Relaxed structures from a DFT study of the gas-phase reaction SiCl3(CH2CH2CH3) + Si(OH)(OSiH3)3 → SiCl2(OH)(CH2CH2CH3) + SiCl(OSiH3)3; second reactant: a molecular model of a lone silanol, surface modeled: silica

They can include metastable forms and fragments. Learned potentials proposed many of the starting structures.

A free molecule (3 C, 2 Cl, 8 H, 1 O and 1 Si atoms, singlet), relaxed in ωB97X-D3(BJ):
15
pbc="F F F"
C 0.402 0.287 -2.316
H 1.373 0.806 -2.268
H 0.437 -0.418 -3.161
H -0.368 1.044 -2.54
C 0.098 -0.433 -1.003
H -0.862 -0.971 -1.089
H 0.862 -1.207 -0.819
C 0.041 0.52 0.198
H -0.733 1.293 0.047
H 0.999 1.056 0.318
Si -0.324 -0.305 1.803
O -0.358 0.817 2.984
H -0.539 0.533 3.885
Cl -2.118 -1.295 1.728
Cl 1.089 -1.728 2.233

The products' complex (3 C, 3 Cl, 17 H, 4 O and 5 Si atoms, singlet), relaxed in ωB97X-D3(BJ):
32
pbc="F F F"
C 0.356 -5.007 -1.64
H 1.385 -5.379 -1.509
H 0.087 -5.124 -2.702
H -0.314 -5.656 -1.053
C 0.233 -3.549 -1.199
H 0.538 -3.45 -0.144
H 0.936 -2.926 -1.778
C -1.19 -2.997 -1.369
H -1.517 -3.067 -2.42
H -1.911 -3.589 -0.778
Si -1.363 -1.243 -0.836
Cl -0.173 -0.017 -1.985
Cl -3.283 -0.583 -1.139
Cl 0.832 3.433 -0.769
O -0.96 -1.093 0.727
H -0.952 -0.189 1.077
Si 0.506 2.335 0.925
O -1.03 1.801 0.917
Si -2.449 2.609 0.592
H -2.656 2.688 -0.87
H -2.346 3.976 1.162
H -3.54 1.856 1.247
O 1.478 1.067 0.984
Si 2.631 0.178 0.211
H 2.925 0.773 -1.114
H 3.853 0.202 1.051
H 2.153 -1.214 0.066
O 0.74 3.303 2.192
Si 1.166 4.873 2.469
H 2.513 5.137 1.907
H 0.175 5.781 1.841
H 1.179 5.071 3.936

The reactants' complex (3 C, 3 Cl, 17 H, 4 O and 5 Si atoms, singlet), relaxed in ωB97X-D3(BJ):
32
pbc="F F F"
C 0.026 -1.665 -3.869
H -0.886 -2.13 -4.276
H -0.165 -0.584 -3.77
H 0.833 -1.8 -4.607
C 0.402 -2.278 -2.521
H 1.328 -1.808 -2.149
H 0.632 -3.349 -2.647
C -0.709 -2.111 -1.473
H -1.629 -2.633 -1.788
H -0.969 -1.047 -1.341
Si -0.248 -2.75 0.188
Cl -1.785 -2.557 1.525
Cl 1.368 -1.754 0.935
Cl 0.234 -4.727 0.114
O -1.407 0.596 0.511
H -2.038 -0.014 0.908
Si -0.488 1.464 1.554
O -0.304 0.652 2.934
Si 0.802 0.028 3.973
H 0.502 -1.407 4.193
H 0.707 0.755 5.264
H 2.172 0.181 3.423
O -1.191 2.884 1.899
Si -1.43 4.3 1.103
H -0.887 4.207 -0.278
H -0.742 5.394 1.831
H -2.885 4.585 1.042
O 0.929 1.749 0.827
Si 1.764 1.502 -0.562
H 0.973 0.679 -1.51
H 2.051 2.82 -1.182
H 3.041 0.816 -0.251
